Relaxed surfaces of BiCu3Al4O12 (Im-3)

Miller indices refer to the conventional cell with roughly a = 7.2 Å. A slab's termination, or an adsorbate's site, needn't be the most stable one. Unless it was free, the lattice is the bulk crystal's, which may come from another functional.

A (100) slab (12 Al, 3 Bi, 9 Cu and 36 O atoms), relaxed in r2SCAN with the first 28 atoms held:
60
Lattice="7.1584 0 0 0 7.1584 0 0 0 25.1975" pbc="T T F"
Cu 0 0 10.809
Cu 3.579 0 10.809
O 2.319 1.366 10.809
O 4.84 1.366 10.809
Cu 0 3.579 10.809
Bi 3.579 3.579 10.809
O 2.319 5.792 10.809
O 4.84 5.792 10.809
O 1.366 3.579 12.07
O 5.792 3.579 12.07
O 0 1.261 12.175
O 0 5.898 12.175
Al 1.79 1.79 12.599
Al 5.369 1.79 12.599
Al 1.79 5.369 12.599
Al 5.369 5.369 12.599
O 3.579 2.319 13.022
O 3.579 4.84 13.022
O 2.213 0 13.128
O 4.945 0 13.128
Bi 0 0 14.388
Cu 3.579 0 14.388
O 1.261 2.213 14.388
O 5.898 2.213 14.388
Cu 0 3.579 14.388
Cu 3.579 3.579 14.388
O 1.261 4.945 14.388
O 5.898 4.945 14.388
Bi 6.997 0 6.998
O 1.519 2.355 7.2
Cu 0.145 3.579 7.195
O 1.519 4.803 7.2
O 6.139 2.181 7.263
O 6.139 4.978 7.263
Cu 2.819 3.579 7.636
O 1.713 0 8.292
O 5.324 0 8.343
O 3.578 2.23 8.64
O 3.578 4.928 8.64
Al 5.409 1.783 8.937
Al 5.409 5.375 8.937
Al 1.754 1.674 9.018
Al 1.754 5.485 9.018
O 7.156 1.353 9.586
O 1.381 3.579 9.556
O 5.751 3.579 9.56
O 7.156 5.805 9.586
O 3.579 2.176 15.669
O 3.579 4.982 15.669
O 2.076 0 15.892
O 5.083 0 15.892
Al 1.833 1.871 16.095
Al 5.327 1.872 16.095
Al 1.833 5.287 16.095
Al 5.327 5.287 16.095
O 0 1.761 16.778
O 0 5.397 16.778
O 1.769 3.579 16.898
O 5.389 3.579 16.899
Cu 0 3.579 17.086

A (100) slab (12 Al, 3 Bi, 9 Cu and 36 O atoms), relaxed in r2SCAN:
60
Lattice="7.1584 0 0 0 7.1584 0 0 0 25.1975" pbc="T T F"
O 0.085 1.24 7.093
O 0.085 5.918 7.093
O 4.903 3.579 7.196
Al 5.967 2.24 7.77
Al 5.967 4.919 7.77
Bi 2.252 3.579 7.902
Cu 1.014 0 7.958
O 0.044 3.579 8.066
Cu 3.697 0 8.821
O 2.284 1.25 8.795
O 2.284 5.909 8.795
O 4.94 1.353 8.954
O 4.94 5.805 8.954
Cu 0.088 3.579 10.139
O 1.89 3.579 10.051
O 5.504 3.579 10.242
O 0.081 1.704 10.344
O 0.081 5.454 10.344
Al 1.939 1.766 10.791
Al 5.301 1.815 10.761
Al 5.301 5.343 10.761
Al 1.939 5.393 10.791
O 2.221 0 11.286
O 5.08 0 11.312
O 3.617 2.219 11.315
O 3.617 4.939 11.315
Cu 3.641 0 12.599
Bi 7.09 0 12.599
O 5.934 2.197 12.599
O 1.346 2.26 12.599
Cu 0.041 3.579 12.599
Cu 3.61 3.579 12.599
O 1.346 4.899 12.599
O 5.934 4.961 12.599
O 2.221 0 13.912
O 5.08 0 13.885
O 3.617 2.219 13.883
O 3.617 4.939 13.883
Al 1.939 1.766 14.407
Al 5.301 1.815 14.436
Al 5.301 5.343 14.436
Al 1.939 5.393 14.407
O 0.081 1.704 14.853
O 0.081 5.454 14.853
O 5.504 3.579 14.955
Cu 0.088 3.579 15.059
O 1.89 3.579 15.147
O 4.94 1.353 16.243
O 4.94 5.805 16.243
Cu 3.697 0 16.377
O 2.284 1.25 16.403
O 2.284 5.909 16.403
O 0.044 3.579 17.132
Cu 1.014 0 17.24
Bi 2.252 3.579 17.296
Al 5.967 2.24 17.427
Al 5.967 4.919 17.427
O 4.903 3.579 18.001
O 0.085 1.24 18.105
O 0.085 5.918 18.105

A (100) slab (24 Al, 6 Bi, 18 Cu and 72 O atoms), relaxed in r2SCAN with the first 40 atoms held:
120
Lattice="10.1235 0 0 0 10.1235 0 0 0 23.9369" pbc="T T F"
Cu 0 0 10.809
Bi 5.062 0 10.809
O 7.518 0.673 10.809
Cu 2.531 2.531 10.809
O 5.735 2.456 10.809
Cu 7.593 2.531 10.809
O 9.45 2.605 10.809
O 7.667 4.388 10.809
Bi 0 5.062 10.809
Cu 5.062 5.062 10.809
O 2.456 5.735 10.809
O 0.673 7.518 10.809
Cu 2.531 7.593 10.809
Cu 7.593 7.593 10.809
O 4.388 7.667 10.809
O 2.605 9.45 10.809
O 3.497 1.565 12.07
O 1.565 3.497 12.07
O 8.559 6.627 12.07
O 6.627 8.559 12.07
O 0.891 0.891 12.175
O 4.17 4.17 12.175
O 5.953 5.953 12.175
O 9.232 9.232 12.175
Al 2.531 0 12.599
Al 7.593 0 12.599
Al 0 2.531 12.599
Al 5.062 2.531 12.599
Al 2.531 5.062 12.599
Al 7.593 5.062 12.599
Al 0 7.593 12.599
Al 5.062 7.593 12.599
O 5.953 0.891 13.022
O 9.232 4.17 13.022
O 0.891 5.953 13.022
O 4.17 9.232 13.022
O 8.559 1.565 13.128
O 6.627 3.497 13.128
O 3.497 6.627 13.128
O 1.565 8.559 13.128
Bi 5.372 5.372 6.972
Bi 9.813 9.813 6.972
O 2.598 0.704 7.224
Cu 2.531 2.531 7.184
O 4.357 2.464 7.224
O 0.704 2.598 7.224
O 2.464 4.357 7.224
O 7.507 5.766 7.213
O 5.766 7.507 7.213
Cu 7.593 7.593 7.181
O 9.419 7.678 7.213
O 7.678 9.419 7.213
Cu 4.478 0.583 7.541
Cu 0.583 4.478 7.541
Cu 7.593 2.531 7.989
Cu 2.531 7.593 7.989
O 8.827 1.269 8.326
O 6.358 3.793 8.326
O 3.793 6.358 8.326
O 1.269 8.827 8.326
O 6.125 1.106 8.452
O 9.06 3.955 8.452
O 1.106 6.125 8.452
O 3.955 9.06 8.452
Al 2.409 0.047 9.042
Al 0.047 2.409 9.042
Al 5.015 2.652 9.042
Al 2.652 5.015 9.042
Al 7.577 5.131 9.006
Al 5.131 7.577 9.006
Al 10.054 7.608 9.006
Al 7.608 10.054 9.006
O 0.937 0.937 9.528
O 4.124 4.124 9.528
O 5.989 5.989 9.461
O 8.598 6.587 9.544
O 6.587 8.598 9.544
O 9.196 9.196 9.461
O 3.535 1.527 9.556
O 1.527 3.535 9.556
O 2.503 0.693 14.327
O 0.693 2.503 14.327
Cu 2.531 2.531 14.308
O 4.369 2.559 14.327
O 2.559 4.369 14.327
O 7.566 5.755 14.326
O 5.755 7.566 14.326
Cu 7.593 7.593 14.31
O 9.43 7.62 14.326
O 7.62 9.43 14.326
Cu 5.061 0.001 14.39
Cu 0.001 5.061 14.39
Cu 7.593 2.531 14.492
Cu 2.531 7.593 14.492
Bi 0.001 0.001 14.69
Bi 5.061 5.061 14.69
O 6.037 0.975 15.651
O 9.149 4.086 15.651
O 0.975 6.037 15.651
O 4.086 9.149 15.651
O 8.589 1.533 15.815
O 6.596 3.528 15.815
O 3.528 6.596 15.815
O 1.533 8.589 15.815
Al 2.619 0.157 16.098
Al 4.905 2.443 16.098
Al 0.157 2.619 16.098
Al 2.443 4.905 16.098
Al 7.681 5.218 16.097
Al 9.967 7.504 16.097
Al 5.218 7.681 16.097
Al 7.504 9.967 16.097
O 1.039 1.039 16.481
O 4.023 4.023 16.481
O 6.101 6.101 16.48
O 9.084 9.084 16.48
O 3.757 1.305 16.82
O 1.305 3.757 16.82
O 8.819 6.366 16.819
O 6.366 8.819 16.819

A (310) slab (20 Al, 5 Bi, 15 Cu and 60 O atoms), relaxed in r2SCAN with the first 40 atoms held:
100
Lattice="7.1584 0 0 -3.5792 11.3184 0 0 0 27.3088" pbc="T T F"
O 0 0.234 11.66
O 3.579 3.965 11.788
O -1.366 7.859 11.757
O 1.366 7.859 11.757
O 2.319 1.564 11.992
O 4.84 1.564 11.992
Al 1.79 3.396 12.156
Al 5.369 3.396 12.156
Cu 0 9.055 12.156
Bi 3.579 9.055 12.156
O -1.261 5.227 12.32
O 1.261 5.227 12.32
O 0 2.827 12.524
O -1.366 10.251 12.555
O 1.366 10.251 12.555
O 3.579 6.557 12.652
Cu 0 1.132 13.288
Cu 3.579 1.132 13.288
Al -1.79 6.791 13.288
Al 1.79 6.791 13.288
O 0 7.025 13.924
O 2.213 3.331 14.021
O 4.945 3.331 14.021
O 3.579 10.756 14.052
O -2.319 8.355 14.255
O 2.319 8.355 14.255
Bi 0 4.527 14.42
Cu 3.579 4.527 14.42
Al -1.79 10.187 14.42
Al 1.79 10.187 14.42
O 2.319 0.7 14.584
O 4.84 0.7 14.584
O 2.213 5.723 14.818
O 4.945 5.723 14.818
O 0 9.618 14.788
O 0 2.029 14.916
Al 1.79 2.264 15.551
Al 5.369 2.264 15.551
Cu 0 7.923 15.551
Cu 3.579 7.923 15.551
Bi 0 6.676 7.337
O 2.156 5.717 7.404
O 5.003 5.717 7.404
Cu 3.579 6.852 7.664
O -2.359 8.176 8.051
O 2.359 8.176 8.051
O 0 4.658 8.167
Al 1.733 4.74 8.918
Al 5.426 4.74 8.918
Cu 3.579 9.283 8.87
O 0 8.084 9.111
O 3.579 4.706 9.354
O 1.369 1.058 9.527
O 5.79 1.058 9.527
Bi 3.579 1.978 9.882
Cu 0 2.231 9.851
Al -1.658 7.903 9.874
Al 1.658 7.903 9.874
O -1.337 6.108 9.957
O 1.337 6.108 9.957
O -2.256 9.677 10.091
O 2.256 9.677 10.091
O 1.375 3.449 10.22
O 5.783 3.449 10.22
O 3.579 7.358 10.269
O 0 11.217 10.4
Al -1.782 11.272 10.95
Al 1.782 11.272 10.95
Cu 3.579 5.653 11.008
Cu 0 5.68 11.105
O 3.579 2.362 16.198
O -2.226 10.124 16.243
O 2.226 10.124 16.243
O 0 6.207 16.43
O 1.285 3.913 16.498
O 5.874 3.913 16.498
Cu 0 0.02 16.575
Bi 3.579 0.12 16.567
Al 1.931 5.687 16.611
Al 5.227 5.687 16.611
O -2.242 7.485 16.799
O 2.242 7.485 16.799
O 1.348 1.201 17.028
O 5.81 1.201 17.028
O 3.579 5.1 17.344
O 0 8.824 17.377
Al -1.87 9.065 17.696
Al 1.87 9.065 17.696
Cu 0 3.5 17.773
Cu 3.579 3.336 18.144
O 3.579 8.909 18.483
Al 1.688 1.27 18.845
Al 5.47 1.27 18.845
O 3.579 1.552 18.858
O 1.5 3.094 18.861
O 5.658 3.094 18.861
O -1.763 10.611 18.901
O 1.763 10.611 18.901
Cu 3.579 10.533 19.196
O 0 0.972 19.575

A (110) slab (12 Al, 3 Bi, 9 Cu and 36 O atoms), relaxed in r2SCAN with the first 24 atoms held:
60
Lattice="6.1993 0 0 -2.0664 5.8448 0 0 0 28.9717" pbc="T T F"
O -0.55 1.933 11.618
O 2.127 5.719 11.618
O 2.006 1.292 12.292
O 3.583 3.523 12.292
O -0.061 4.427 12.51
Bi 0 0 13.183
Al 3.1 0 13.183
Al -1.033 2.922 13.183
Cu 2.066 2.922 13.183
O 4.194 1.418 13.857
O 0.55 2.322 14.074
O 2.127 4.552 14.074
O 2.006 0.126 14.748
O 4.683 3.912 14.748
O 5.649 0.389 15.639
Al 1.033 1.461 15.714
Cu 4.133 1.461 15.714
Cu 0 4.384 15.714
Al 3.1 4.384 15.714
O 2.616 2.534 15.789
O 0.061 2.797 16.68
O 1.517 4.855 16.68
O 1.517 0.601 17.353
O 4.072 4.215 17.353
O 1.737 0.46 7.255
O 4.279 4.054 7.255
O 4.073 1.504 7.57
Bi 2.356 2.718 7.779
Cu -1.923 5.743 8.036
Al 3.139 0.004 8.341
Al 5.175 2.884 8.341
O 0.114 4.303 8.822
O 0.165 1.612 8.89
O 2.668 5.152 8.89
O 2.619 1.024 9.749
O 4.04 3.035 9.749
Al 1.027 1.485 10.618
O 1.515 3.313 10.604
Al 3.075 4.381 10.618
Cu 4.111 1.477 10.725
Cu 0.012 4.375 10.667
O -1.526 5.463 10.709
O 4.049 1.52 17.588
Cu 6.182 0.012 18.183
Bi 2.063 2.925 18.263
Al -1.038 2.953 18.264
Al 1.003 5.839 18.264
O 0.119 4.299 18.929
O 0.027 1.612 19.089
O 2.622 5.282 19.089
O 2.531 1.006 19.859
O 4.028 3.123 19.859
Al 0.869 1.385 20.707
Al 3.117 4.564 20.707
Cu 4.08 1.499 20.796
O 1.624 3.235 20.879
Cu 0.122 4.298 20.923
O -1.425 5.391 21.094
O -0.565 2.069 21.597
O 1.994 5.688 21.597

A (301) slab (20 Al, 5 Bi, 15 Cu and 60 O atoms), relaxed in r2SCAN with the first 38 atoms held:
100
Lattice="7.1584 0 0 3.5792 11.3184 0 0 0 26.0128" pbc="T T F"
Al 1.79 2.264 10.86
Al 5.369 2.264 10.86
O 2.213 4.129 10.924
O 4.945 4.129 10.924
Cu 3.579 7.923 10.86
Cu 7.158 7.923 10.86
O 5.898 9.219 11.292
O 8.419 9.219 11.292
O 7.158 2.632 11.429
O 3.579 6.295 11.757
Cu 0 0 11.992
Bi 3.579 0 11.992
Al 1.79 5.659 11.992
Al 5.369 5.659 11.992
O 7.158 5.023 12.226
O 3.579 8.687 12.555
O 2.319 2.099 12.692
O 4.84 2.099 12.692
Cu 3.579 3.396 13.124
Cu 7.158 3.396 13.124
O 5.792 7.19 13.06
O 8.524 7.19 13.06
Al 5.369 9.055 13.124
Al 8.948 9.055 13.124
O 4.945 10.92 13.188
O 9.371 10.92 13.188
O 2.319 4.692 13.556
O 4.84 4.692 13.556
O 7.158 9.423 13.693
O 7.158 1.768 14.021
Al 1.79 1.132 14.255
Al 5.369 1.132 14.255
Bi 3.579 6.791 14.255
Cu 7.158 6.791 14.255
O 3.579 0.496 14.49
O 7.158 4.159 14.818
O 4.84 8.89 14.955
O 9.477 8.89 14.955
O 7.159 3.469 7.055
O 3.579 2.73 7.435
Bi 3.579 9.399 7.499
Al 1.747 3.377 7.656
Al 5.412 3.377 7.656
O 7.158 6.484 8.216
O 4.811 11.161 8.159
O 9.506 11.162 8.159
O 2.176 4.981 8.393
O 4.983 4.981 8.393
O 5.461 8.676 8.456
O 8.856 8.676 8.456
Cu 3.579 1.115 8.608
Cu 7.158 1.095 8.61
Al 5.447 6.889 8.726
Al 8.869 6.889 8.726
O 1.325 2.347 9.04
O 5.833 2.347 9.04
O 3.579 7.014 9.169
O 7.158 10.763 9.441
Cu 3.579 4.591 9.673
Al 5.388 10.156 9.686
Al 8.929 10.156 9.686
Bi 7.158 4.662 9.758
O 3.579 9.559 9.964
O 3.579 1.905 10.336
O 5.891 6.628 10.482
O 8.426 6.629 10.483
O 1.378 0.382 10.795
O 5.779 0.383 10.795
Cu 3.586 10.171 15.288
Cu 7.132 10.179 15.333
O 2.248 2.614 15.404
Al 1.808 4.425 15.356
Al 5.374 4.553 15.442
O 5.758 6.4 15.438
O 8.546 6.4 15.444
O 5.007 2.632 15.474
O 1.266 0.085 15.721
O 5.913 0.123 15.748
O 3.596 4.959 15.935
O 7.129 8.526 16.097
Al 5.533 7.885 16.648
Al 8.762 8.024 16.557
Cu 3.564 2.11 16.678
Bi 6.878 2.357 16.844
O 3.571 7.57 17.024
O 7.146 10.975 16.961
O 6.037 4.337 17.188
O 1.52 4.509 17.265
Cu 2.78 5.859 17.357
Al 5.387 11.185 17.439
Al 8.89 11.161 17.456
Cu 7.243 5.608 17.686
O 2.217 1.584 17.821
O 5.011 1.588 17.835
O 5.314 9.374 17.766
O 8.965 9.392 17.768
O 5.991 6.786 18.033
Cu 3.565 9.267 17.961
O 8.569 6.82 18.069
O 3.574 11.091 18.154
